Relaxed crystal structures

Tb2Ti2O5S2 (I4/mmm), relaxed in HSE06:
{"group": "I4/mmm", "cell": {"a": 3.766, "c": 22.891}, "sites": [["Tb", "4e", 0, 0, 0.334], ["Ti", "4e", 0, 0, 0.0781], ["O", "2a", 0, 0, 0], ["O", "8g", 0, 0.5, 0.0986], ["S", "4e", 0, 0, 0.2046]]}
